Relaxed surfaces of Se3Sb2 (P-3m1)

Miller indices refer to the conventional cell with roughly a = 4.0 Å, c = 9.7 Å. A slab's termination, or an adsorbate's site, needn't be the most stable one. Unless it was free, the lattice is the bulk crystal's, which may come from another functional.

A (0001) slab (4 Sb and 6 Se atoms), relaxed in r2SCAN+rVV10:
10
Lattice="4.022 0 0 -2.011 3.4831 0 0 0 30.9989" pbc="T T F"
Se 0 2.322 7.143
Sb 2.011 1.161 8.685
Se 0 0 10.568
Sb 0 2.322 12.443
Se 2.011 1.161 13.993
Se 0 2.322 17.006
Sb 2.011 1.161 18.556
Se 0 0 20.431
Sb 0 2.322 22.314
Se 2.011 1.161 23.855
